Relaxed structures from a DFT study of interstitial Cu at the I2 stacking fault on (0001) in CdS (P63mc)

They can include metastable forms and reference structures, such as a clean host or a free molecule. Learned potentials proposed many of the starting structures, and made any amorphous part.

A guest at one site (Cd96CuS96, charge +1), relaxed in r2SCAN:
193
Lattice="12.4917 -7.2121 0 0 14.4242 0 -2.082 -1.202 27.0713" pbc="T T T"
Cd 0 0 0.004
S 6.246 -3.607 2.535
S 10.409 -3.612 2.549
S 4.159 0.003 2.549
S 8.328 0 2.536
S 2.082 3.6 2.549
S 6.245 3.605 2.535
S 10.415 3.608 2.55
S 0 7.212 2.535
S 4.164 7.212 2.536
S 8.332 7.215 2.55
S 2.077 10.82 2.549
S 0 0 2.561
Cd 10.411 -6.011 3.384
Cd 4.167 -2.406 3.355
Cd 8.326 -2.403 3.356
Cd 2.081 1.201 3.384
Cd 6.248 1.203 3.357
Cd 10.409 1.199 3.357
Cd 0 4.811 3.355
Cd 4.166 4.809 3.357
Cd 8.325 4.806 3.355
Cd 2.082 8.411 3.356
Cd 6.243 8.415 3.357
Cd 0 12.021 3.384
S 4.169 -2.408 5.912
S 8.323 -2.402 5.912
S 6.25 1.204 5.913
S 10.409 1.196 5.913
S 0 4.814 5.912
S 4.168 4.81 5.913
S 8.322 4.804 5.912
S 2.082 8.408 5.912
S 6.241 8.417 5.913
S 10.41 -6.011 5.952
S 2.081 1.201 5.952
S 0 12.021 5.952
Cd 6.249 -3.608 6.741
Cd 10.408 -3.588 6.725
Cd 0 0 6.739
Cd 4.18 -0.008 6.725
Cd 8.327 -0.001 6.738
Cd 2.083 3.624 6.725
Cd 6.242 3.604 6.741
Cd 10.394 3.595 6.725
Cd 0 7.215 6.741
Cd 4.163 7.212 6.738
Cd 8.311 7.204 6.725
Cd 2.097 10.807 6.725
S 6.252 -3.61 9.297
S 10.409 -3.574 9.287
S 4.191 -0.017 9.286
S 8.327 0 9.295
S 2.082 3.638 9.286
S 6.239 3.602 9.297
S 10.382 3.59 9.286
S 0 7.219 9.297
S 4.164 7.212 9.295
S 8.3 7.196 9.286
S 2.11 10.802 9.287
S 0 0 9.396
Cd 10.32 -5.959 10.053
Cd 4.176 -2.411 10.131
Cd 8.317 -2.394 10.129
Cd 6.26 1.206 10.129
Cd 10.406 1.187 10.129
Cd 2.172 1.254 10.053
Cd 0 4.822 10.131
Cd 4.174 4.818 10.129
Cd 8.315 4.801 10.13
Cd 2.085 8.399 10.129
Cd 6.231 8.418 10.129
Cd 0 11.916 10.053
Cu 0 0 11.817
S 10.491 -6.057 12.65
S 4.201 -2.426 12.679
S 8.36 -2.418 12.681
S 2 1.155 12.651
S 6.217 1.181 12.681
S 10.406 1.236 12.681
S 4.131 4.794 12.681
S 8.29 4.786 12.679
S 0 4.851 12.679
S 2.086 8.448 12.681
S 6.274 8.393 12.681
S 0 12.114 12.65
Cd 8.337 -4.814 13.528
Cd 6.278 -1.22 13.538
Cd 10.408 -1.165 13.537
Cd 4.155 2.398 13.528
Cd 8.296 2.384 13.537
Cd 2.083 6.047 13.538
Cd 6.213 5.992 13.537
Cd 0 9.626 13.528
Cd 4.195 9.596 13.537
Cd 2.176 -1.256 13.6
Cd 0 2.512 13.6
Cd 10.316 5.956 13.599
S 8.348 -4.82 16.062
S 2.088 -1.206 16.107
S 6.254 -1.21 16.076
S 10.412 -1.192 16.076
S 0 2.41 16.107
S 4.143 2.392 16.062
S 8.317 2.4 16.076
S 2.08 6.02 16.076
S 6.238 6.002 16.076
S 10.404 6.006 16.107
S 0 9.639 16.062
S 4.174 9.613 16.076
Cd 6.261 -3.616 16.921
Cd 10.403 -3.588 16.939
Cd 0 0 16.935
Cd 4.183 -0.004 16.94
Cd 8.328 0 16.934
Cd 2.089 3.624 16.94
Cd 6.23 3.597 16.92
Cd 10.397 3.591 16.939
Cd 0 7.23 16.921
Cd 4.164 7.212 16.934
Cd 8.309 7.208 16.939
Cd 2.094 10.803 16.939
S 6.251 -3.61 19.46
S 10.408 -3.603 19.473
S 0 -0.001 19.471
S 4.167 0 19.474
S 8.328 0 19.471
S 2.084 3.608 19.474
S 6.241 3.603 19.46
S 10.408 3.603 19.473
S 0 7.217 19.46
S 4.164 7.212 19.471
S 8.325 7.211 19.473
S 2.084 10.815 19.474
Cd 8.328 -4.809 20.316
Cd 2.083 -1.204 20.31
Cd 6.249 -1.208 20.31
Cd 10.413 -1.197 20.311
Cd 0 2.405 20.31
Cd 4.165 2.404 20.317
Cd 8.322 2.404 20.311
Cd 2.079 6.015 20.31
Cd 6.243 6.004 20.311
Cd 10.408 6.009 20.31
Cd 0 9.616 20.316
Cd 4.17 9.616 20.311
S 8.329 -4.81 22.856
S 2.08 -1.202 22.852
S 6.246 -1.204 22.852
S 10.411 -1.202 22.854
S -0.001 2.402 22.852
S 4.165 2.404 22.857
S 8.327 2.405 22.853
S 2.081 6.011 22.852
S 6.247 6.008 22.853
S 10.41 6.01 22.852
S -0.001 9.618 22.856
S 4.165 9.617 22.854
Cd 6.247 -3.607 23.689
Cd 10.411 -3.607 23.689
Cd -0.001 -0.001 23.69
Cd 4.163 -0.003 23.685
Cd 8.328 0.001 23.685
Cd 2.08 3.606 23.685
Cd 6.247 3.606 23.693
Cd 10.408 3.607 23.69
Cd 0 7.213 23.689
Cd 4.165 7.211 23.685
Cd 8.328 7.209 23.69
Cd 2.082 10.819 23.689
S 6.249 -3.608 26.235
S 10.41 -3.609 26.237
S -0.003 -0.002 26.238
S 4.161 -0.003 26.233
S 8.327 0.003 26.232
S 2.079 3.604 26.233
S 6.248 3.607 26.24
S 10.409 3.609 26.238
S 0 7.215 26.235
S 4.167 7.21 26.232
S 8.33 7.21 26.238
S 2.08 10.819 26.237
Cd 8.328 -4.812 27.066
Cd 2.079 -1.201 27.066
Cd 6.246 -1.202 27.055
Cd 10.409 -1.202 27.055
Cd 0 2.401 27.066
Cd 4.163 2.403 27.054
Cd 8.33 2.404 27.067
Cd 2.082 6.01 27.055
Cd 6.248 6.012 27.067
Cd -0.002 9.618 27.067
Cd 4.164 9.615 27.055

A guest at one site (Cd96CuS96, charge +1), relaxed in r2SCAN:
193
Lattice="12.4917 -7.2121 0 0 14.4242 0 -2.082 -1.202 27.0713" pbc="T T T"
Cd 2.087 3.608 -0.002
Cd 10.37 3.583 -0.001
Cd 8.315 7.204 0.01
Cd 6.207 10.793 -0.001
Cu 11.158 -5.58 1.314
S 10.447 -3.717 2.503
S 6.222 -3.635 2.542
S 4.134 -0.014 2.541
S 8.327 -0.038 2.541
S -0.076 0.086 2.504
S 2.074 3.601 2.538
S 6.216 3.573 2.543
S 10.373 3.599 2.542
S -0.027 7.192 2.541
S 4.121 7.202 2.543
S 2.05 10.835 2.541
S 8.271 7.179 2.572
Cd 8.309 -2.448 3.347
Cd -0.047 12.024 3.346
Cd 4.147 -2.413 3.393
Cd 2.072 1.21 3.39
Cd 6.232 1.166 3.382
Cd 10.395 1.191 3.393
Cd 0.003 4.794 3.39
Cd 4.154 4.802 3.396
Cd 8.278 4.763 3.407
Cd 2.044 8.419 3.382
Cd 6.183 8.393 3.407
Cd 10.215 -6.123 3.711
S 4.16 -2.412 5.931
S 8.332 -2.423 5.891
S 2.072 1.196 5.927
S 6.24 1.188 5.922
S 10.402 1.201 5.931
S -0.009 4.801 5.927
S 4.156 4.803 5.936
S 8.316 4.8 5.945
S 2.068 8.415 5.922
S 6.233 8.407 5.945
S -0.013 12.032 5.891
S 10.388 -6.023 6.137
Cd 6.246 -3.607 6.775
Cd 10.404 -3.554 6.829
Cd 0.043 -0.033 6.829
Cd 4.16 -0.007 6.772
Cd 8.321 -0.016 6.759
Cd 2.076 3.602 6.781
Cd 6.232 3.587 6.779
Cd 10.41 3.605 6.775
Cd -0.007 7.211 6.772
Cd 4.141 7.209 6.779
Cd 2.066 10.819 6.759
Cd 8.253 7.168 6.86
S 6.242 -3.608 9.315
S 4.157 -0.004 9.312
S 8.322 -0.011 9.301
S 2.077 3.602 9.32
S 6.24 3.596 9.319
S 10.407 3.602 9.315
S -0.006 7.206 9.312
S 4.153 7.21 9.319
S 2.07 10.817 9.301
S 10.404 -3.6 9.356
S 0.003 -0.009 9.356
S 8.307 7.199 9.381
Cd 4.153 -2.409 10.146
Cd 10.401 1.193 10.146
Cd 10.404 -6.014 10.168
Cd 8.312 -2.402 10.176
Cd 2.089 1.204 10.172
Cd 6.243 1.19 10.151
Cd 0.006 4.812 10.172
Cd 4.161 4.806 10.156
Cd 8.321 4.781 10.178
Cd 2.071 8.416 10.151
Cd 6.22 8.421 10.178
Cd -0.005 12.004 10.176
S 10.409 -6.011 12.714
S 4.157 -2.407 12.692
S 8.322 -2.407 12.715
S 2.084 1.204 12.713
S 6.246 1.195 12.696
S 10.405 1.196 12.692
S 0.004 4.808 12.713
S 4.167 4.809 12.7
S 8.327 4.799 12.718
S 2.077 8.416 12.696
S 6.238 8.417 12.718
S -0.005 12.015 12.715
Cd 8.326 -4.812 13.549
Cd 2.08 -1.203 13.537
Cd 6.235 -1.206 13.538
Cd 10.409 -1.204 13.537
Cd 0 2.403 13.546
Cd 4.171 2.406 13.536
Cd 8.326 2.392 13.543
Cd 2.088 6.014 13.537
Cd 6.247 6.01 13.544
Cd 10.406 6.009 13.549
Cd -0.008 9.607 13.538
Cd 4.154 9.619 13.543
S 8.329 -4.811 16.098
S 2.083 -1.2 16.085
S 6.244 -1.205 16.086
S 10.412 -1.203 16.085
S 0.002 2.404 16.094
S 4.171 2.408 16.084
S 8.329 2.403 16.091
S 2.09 6.013 16.084
S 6.253 6.013 16.093
S 10.409 6.011 16.098
S -0.002 9.615 16.086
S 4.164 9.616 16.091
Cd 6.246 -3.607 16.922
Cd 10.411 -3.605 16.92
Cd 0.002 -0.001 16.92
Cd 4.165 0.004 16.911
Cd 8.328 -0.003 16.91
Cd 2.088 3.609 16.911
Cd 6.249 3.61 16.922
Cd 10.41 3.605 16.921
Cd 0.005 7.21 16.911
Cd 4.17 7.212 16.922
Cd 8.331 7.213 16.938
Cd 2.08 10.819 16.91
S 6.25 -3.605 19.476
S 10.413 -3.602 19.474
S 0.006 -0.001 19.474
S 4.17 0.008 19.462
S 8.333 0.002 19.461
S 2.091 3.61 19.463
S 6.25 3.616 19.475
S 10.413 3.607 19.476
S 0.011 7.212 19.462
S 4.176 7.209 19.475
S 8.337 7.217 19.495
S 2.087 10.82 19.461
Cd 8.333 -4.798 20.301
Cd 2.095 -1.201 20.28
Cd 6.249 -1.195 20.28
Cd 10.418 -1.193 20.28
Cd 0.01 2.409 20.276
Cd 4.17 2.409 20.29
Cd 8.327 2.403 20.284
Cd 2.09 6.011 20.29
Cd 6.253 6.013 20.312
Cd 10.422 6.008 20.3
Cd 0.009 9.614 20.28
Cd 4.163 9.615 20.284
S 2.107 -1.205 22.835
S 6.252 -1.189 22.835
S 10.421 -1.18 22.835
S 0.014 2.411 22.833
S 4.173 2.414 22.845
S 8.32 2.403 22.84
S 2.096 6.011 22.845
S 0.016 9.614 22.835
S 4.16 9.609 22.84
S 8.335 -4.783 22.871
S 6.267 6.021 22.878
S 10.436 6.002 22.871
Cd 6.222 -3.588 23.636
Cd 10.441 -3.578 23.64
Cd 0.041 0.012 23.64
Cd 10.415 3.575 23.636
Cd 8.361 7.23 23.606
Cd 4.175 0.012 23.666
Cd 8.334 0.001 23.667
Cd 2.092 3.611 23.67
Cd 6.25 3.607 23.679
Cd 0.017 7.215 23.666
Cd 4.167 7.214 23.679
Cd 2.087 10.822 23.667
S 6.166 -3.569 26.203
S 10.445 -3.57 26.202
S 0.049 0.011 26.202
S 4.167 0.018 26.221
S 8.328 -0.01 26.222
S 10.403 3.517 26.203
S 2.077 3.602 26.224
S 6.238 3.615 26.236
S 0.017 7.204 26.221
S 4.169 7.2 26.236
S 2.075 10.822 26.222
S 8.349 7.224 26.264
Cd 8.291 -4.621 26.907
Cd -1.938 13.095 26.907
Cd 2.117 -1.208 27.067
Cd 6.237 -1.168 27.067
Cd 4.153 2.413 27.068
Cd -2.069 6.042 27.068
Cd 2.085 5.995 27.068
Cd 0.026 9.59 27.067

A guest at one site (Cd96CuS96, charge +1), relaxed in r2SCAN:
193
Lattice="12.4917 -7.2121 0 0 14.4242 0 -2.082 -1.202 27.0713" pbc="T T T"
Cd 6.251 -3.603 0.004
Cd 10.414 -3.603 0.008
Cd 0.004 0.002 0.006
Cd 4.168 0.003 0.009
Cd 8.333 0.001 0
Cd 2.086 3.608 0.009
Cd 6.25 3.609 0.005
Cd 10.414 3.607 0.002
Cd 0.005 7.215 0.004
Cd 4.167 7.216 0
Cd 8.331 7.215 0.002
Cd 2.087 10.82 0.008
S 8.326 0.001 2.548
S 10.413 3.607 2.55
S 4.164 7.21 2.548
S 8.33 7.214 2.55
S 6.246 -3.604 2.552
S 10.414 -3.605 2.555
S 0.003 0.002 2.555
S 4.163 0.002 2.556
S 2.083 3.604 2.556
S 6.245 3.605 2.553
S 0.002 7.211 2.552
S 2.085 10.821 2.555
Cd 10.412 -6.01 3.38
Cd 4.166 -2.401 3.384
Cd 8.33 -2.403 3.373
Cd 2.083 1.202 3.389
Cd 6.246 1.202 3.382
Cd 10.41 1.202 3.371
Cd 0.004 4.808 3.384
Cd 4.164 4.808 3.382
Cd 8.328 4.808 3.37
Cd 2.084 8.415 3.373
Cd 6.246 8.414 3.371
Cd 0.001 12.022 3.38
S 10.409 -6.012 5.935
S 4.164 -2.4 5.938
S 8.328 -2.404 5.924
S 2.079 1.2 5.945
S 6.24 1.199 5.936
S 10.405 1.2 5.922
S 0.004 4.806 5.938
S 4.159 4.804 5.936
S 8.324 4.806 5.921
S 2.082 8.415 5.924
S 6.242 8.412 5.922
S -0.002 12.021 5.935
Cd 6.249 -3.61 6.74
Cd 10.408 -3.605 6.746
Cd 8.326 -0.002 6.747
Cd 6.246 3.606 6.749
Cd 10.403 3.603 6.74
Cd -0.002 7.217 6.74
Cd 4.161 7.211 6.747
Cd 8.322 7.208 6.74
Cd 2.082 10.816 6.746
Cd -0.004 -0.002 6.758
Cd 4.162 0.001 6.767
Cd 2.082 3.604 6.767
S 6.255 -3.615 9.297
S 10.408 -3.605 9.305
S -0.014 -0.008 9.326
S 4.156 0.001 9.335
S 8.322 -0.006 9.303
S 2.079 3.598 9.335
S 6.243 3.604 9.306
S 10.394 3.599 9.296
S -0.004 7.225 9.297
S 4.156 7.21 9.303
S 8.313 7.202 9.296
S 2.082 10.817 9.305
Cd 10.381 -6.01 10.102
Cd 4.175 -2.421 10.1
Cd 8.326 -2.405 10.127
Cd 2.063 1.191 10.099
Cd 6.253 1.206 10.126
Cd 10.4 1.198 10.122
Cd -0.009 4.826 10.1
Cd 4.171 4.812 10.126
Cd 8.322 4.805 10.132
Cd 2.08 8.413 10.127
Cd 6.238 8.408 10.122
Cd -0.015 11.996 10.102
S 10.37 -6.021 12.667
S 4.217 -2.432 12.665
S 8.331 -2.407 12.684
S 6.257 1.201 12.683
S 10.397 1.205 12.678
S 4.169 4.819 12.683
S 8.332 4.81 12.688
S 0.002 4.868 12.665
S 2.081 8.419 12.684
S 6.242 8.402 12.678
S -0.029 11.992 12.667
S 2.079 1.2 12.771
Cd 2.102 -1.358 13.413
Cd -0.125 2.499 13.413
Cd 8.297 -4.803 13.517
Cd 6.268 -1.19 13.53
Cd 10.391 -1.184 13.522
Cd 4.223 2.439 13.52
Cd 8.331 2.414 13.528
Cd 2.103 6.023 13.53
Cd 6.256 6.008 13.528
Cd 10.409 6.01 13.524
Cd -0.011 9.587 13.517
Cd 4.17 9.591 13.522
Cu 1.542 0.891 15.005
S 8.342 -4.824 16.067
S 6.27 -1.209 16.075
S 10.44 -1.214 16.071
S 2.086 -1.118 16.051
S 0.075 2.365 16.051
S 4.159 2.402 16.078
S 8.319 2.389 16.076
S 2.088 6.035 16.075
S 6.228 6.01 16.076
S 10.372 5.988 16.072
S -0.006 9.637 16.067
S 4.168 9.648 16.071
Cd 6.268 -3.608 16.93
Cd 10.39 -3.603 16.92
Cd 8.354 -0.012 16.928
Cd 6.255 3.611 16.933
Cd 10.387 3.585 16.936
Cd 0.009 7.233 16.93
Cd 4.166 7.241 16.928
Cd 8.298 7.203 16.936
Cd 2.074 10.8 16.92
Cd 4.235 0.004 16.964
Cd 2.121 3.666 16.964
Cd -0.124 -0.071 17.054
S 6.263 -3.602 19.467
S 10.432 -3.609 19.45
S 0.001 0.001 19.537
S 4.181 0.007 19.487
S 8.344 0 19.467
S 2.097 3.618 19.487
S 6.258 3.613 19.471
S 10.417 3.61 19.472
S 0.012 7.225 19.467
S 4.172 7.226 19.467
S 8.335 7.216 19.472
S 2.091 10.839 19.45
Cd 8.344 -4.804 20.314
Cd 2.109 -1.2 20.336
Cd 6.269 -1.202 20.323
Cd 10.426 -1.199 20.309
Cd 0.015 2.427 20.336
Cd 4.183 2.415 20.329
Cd 8.336 2.403 20.317
Cd 2.093 6.03 20.323
Cd 6.249 6.018 20.317
Cd 10.39 5.999 20.349
Cd 0.012 9.628 20.314
Cd 4.174 9.629 20.309
S 10.419 -1.201 22.848
S 4.169 9.624 22.848
S 8.338 -4.803 22.853
S 2.091 -1.198 22.868
S 6.255 -1.199 22.86
S 0.008 2.41 22.868
S 4.172 2.409 22.864
S 8.335 2.406 22.856
S 2.089 6.016 22.86
S 6.251 6.015 22.856
S 10.412 6.012 22.879
S 0.01 9.623 22.853
Cd 6.253 -3.605 23.695
Cd 10.415 -3.6 23.705
Cd 0.007 0.004 23.704
Cd 4.176 0.005 23.704
Cd 8.339 0.002 23.696
Cd 2.092 3.614 23.704
Cd 6.256 3.612 23.7
Cd 10.417 3.602 23.704
Cd 0.005 7.218 23.695
Cd 4.171 7.221 23.696
Cd 8.328 7.22 23.704
Cd 2.09 10.819 23.705
S 6.251 -3.605 26.238
S 10.414 -3.604 26.245
S 0.004 0.003 26.246
S 4.168 0.002 26.245
S 8.333 0.001 26.239
S 2.086 3.608 26.245
S 6.25 3.609 26.242
S 10.415 3.607 26.245
S 0.003 7.216 26.238
S 4.168 7.216 26.239
S 8.332 7.216 26.245
S 2.086 10.821 26.245

A guest at one site (Cd96CuS96, charge +1), relaxed in r2SCAN:
193
Lattice="12.4917 -7.2121 0 0 14.4242 0 -2.082 -1.202 27.0713" pbc="T T T"
Cd 10.408 -3.6 -0.001
Cd -0.001 0.005 0.004
Cd 4.163 0.005 0.002
Cd 8.33 0.006 -0.002
Cd 12.49 0.009 0
Cd 6.249 3.613 0.001
Cd 10.408 3.612 0.001
Cd 4.164 7.221 -0.002
Cd 8.328 7.216 0.002
Cd 2.081 10.823 0.003
S 6.244 -3.596 2.545
S 10.409 -3.599 2.546
S 4.162 0.007 2.55
S 8.331 0.011 2.545
S 2.082 3.614 2.544
S 6.249 3.617 2.548
S 10.411 3.617 2.549
S 0 7.226 2.548
S 4.161 7.225 2.545
S 8.329 7.219 2.549
S 0 0.007 2.552
S 2.08 10.829 2.551
Cd 10.41 -6.001 3.376
Cd 4.163 -2.397 3.378
Cd 8.327 -2.393 3.367
Cd 2.081 1.212 3.376
Cd 6.246 1.211 3.367
Cd 10.41 1.214 3.378
Cd 0 4.819 3.364
Cd 4.164 4.819 3.365
Cd 8.33 4.816 3.38
Cd 2.081 8.426 3.378
Cd 6.246 8.423 3.367
Cd -0.001 12.029 3.383
S 10.411 -5.997 5.93
S 4.16 -2.396 5.932
S 8.328 -2.388 5.918
S 2.08 1.215 5.93
S 6.245 1.213 5.919
S 10.41 1.22 5.932
S 0 4.824 5.916
S 4.164 4.824 5.917
S 8.332 4.817 5.934
S 2.081 8.432 5.931
S 6.246 8.425 5.919
S 0 12.034 5.94
Cd 6.25 -3.596 6.736
Cd 10.41 -3.588 6.735
Cd 4.166 0.012 6.741
Cd 8.327 0.014 6.742
Cd 2.082 3.625 6.735
Cd 6.24 3.616 6.735
Cd 0 7.223 6.745
Cd 4.165 7.226 6.741
Cd 8.325 7.225 6.742
Cd 0 0.015 6.753
Cd 10.412 3.619 6.763
Cd 2.08 10.831 6.762
S 6.258 -3.598 9.292
S 10.411 -3.577 9.291
S 0 0.027 9.321
S 4.165 0.012 9.299
S 8.326 0.019 9.298
S 2.08 3.635 9.291
S 6.233 3.614 9.291
S 10.415 3.624 9.331
S 0 7.227 9.301
S 4.166 7.231 9.297
S 8.326 7.225 9.3
S 2.077 10.836 9.33
Cd 10.396 -5.974 10.097
Cd 4.184 -2.394 10.096
Cd 8.329 -2.383 10.116
Cd 2.096 1.238 10.097
Cd 6.246 1.216 10.122
Cd 10.41 1.205 10.121
Cd 0 4.825 10.127
Cd 4.162 4.829 10.116
Cd 8.307 4.818 10.096
Cd 2.082 8.417 10.121
Cd 6.245 8.428 10.122
Cd 0 12.053 10.094
S 10.4 -5.959 12.662
S 4.214 -2.425 12.66
S 8.336 -2.383 12.673
S 6.242 1.211 12.679
S 10.403 1.203 12.679
S 2.092 1.253 12.661
S 0 4.815 12.683
S 4.155 4.829 12.673
S 8.277 4.788 12.66
S 2.088 8.415 12.678
S 6.25 8.424 12.68
S 0 12.034 12.766
Cd 2.226 -1.129 13.408
Cd 10.265 6.082 13.408
Cd 8.308 -4.773 13.512
Cd 6.271 -1.183 13.517
Cd 10.416 -1.2 13.523
Cd 0 2.416 13.519
Cd 4.183 2.439 13.512
Cd 8.327 2.39 13.525
Cd 2.075 6.013 13.523
Cd 6.221 6.029 13.517
Cd 0 9.558 13.514
Cd 4.164 9.603 13.525
Cu 0 12.651 15.001
S 2.011 -1.236 16.047
S 10.481 5.976 16.046
S 8.349 -4.802 16.063
S 6.22 -1.211 16.066
S 10.401 -1.176 16.071
S 4.143 2.41 16.063
S 8.309 2.398 16.07
S 0 2.459 16.068
S 2.09 6.036 16.071
S 6.271 6.001 16.066
S 0 9.633 16.072
S 4.182 9.61 16.07
Cd 6.259 -3.613 16.925
Cd 10.403 -3.565 16.931
Cd 4.177 0.027 16.916
Cd 8.304 -0.006 16.923
Cd 2.088 3.647 16.932
Cd 6.233 3.599 16.925
Cd 0 7.213 16.928
Cd 4.187 7.206 16.923
Cd 8.315 7.239 16.916
Cd 0 0.154 17.049
Cd 10.377 3.553 16.958
Cd 2.114 10.765 16.959
S 4.15 -0.007 19.446
S 8.341 7.205 19.446
S 6.25 -3.612 19.463
S 10.41 -3.604 19.468
S 0 0.01 19.533
S 8.32 -0.003 19.461
S 2.082 3.609 19.468
S 6.241 3.6 19.462
S 10.407 3.599 19.482
S 0 7.21 19.466
S 4.172 7.209 19.462
S 2.084 10.811 19.482
Cd 8.332 -4.813 20.31
Cd 2.094 -1.216 20.332
Cd 6.24 -1.207 20.304
Cd 10.404 -1.197 20.312
Cd 0 2.437 20.345
Cd 4.16 2.399 20.31
Cd 8.316 2.395 20.317
Cd 2.087 6.015 20.312
Cd 6.252 6.005 20.304
Cd 10.397 5.996 20.331
Cd 0 9.605 20.324
Cd 4.175 9.607 20.318
S 8.328 -4.809 22.848
S 6.242 -1.199 22.844
S 4.164 2.403 22.848
S 6.25 6.013 22.843
S 2.084 -1.201 22.864
S 10.408 -1.198 22.851
S 0 2.412 22.875
S 8.326 2.406 22.854
S 2.084 6.015 22.852
S 10.408 6.011 22.863
S -0.001 9.618 22.859
S 4.165 9.618 22.855
Cd 6.248 -3.602 23.689
Cd 10.402 -3.598 23.699
Cd 0 0.002 23.698
Cd 4.167 0.003 23.701
Cd 8.324 0.001 23.691
Cd 2.089 3.614 23.698
Cd 6.244 3.61 23.69
Cd 10.407 3.604 23.7
Cd 0 7.212 23.694
Cd 4.168 7.213 23.692
Cd 8.324 7.215 23.7
Cd 2.084 10.816 23.699
S 6.246 -3.599 26.233
S 10.407 -3.598 26.24
S -0.001 0.004 26.24
S 4.164 0.006 26.241
S 8.327 0.007 26.234
S 2.084 3.613 26.24
S 6.246 3.612 26.233
S 10.409 3.611 26.241
S -0.001 7.219 26.237
S 4.166 7.217 26.235
S 8.328 7.217 26.24
S 2.081 10.823 26.241
Cd 4.165 -4.803 27.068
Cd 0 2.411 27.067
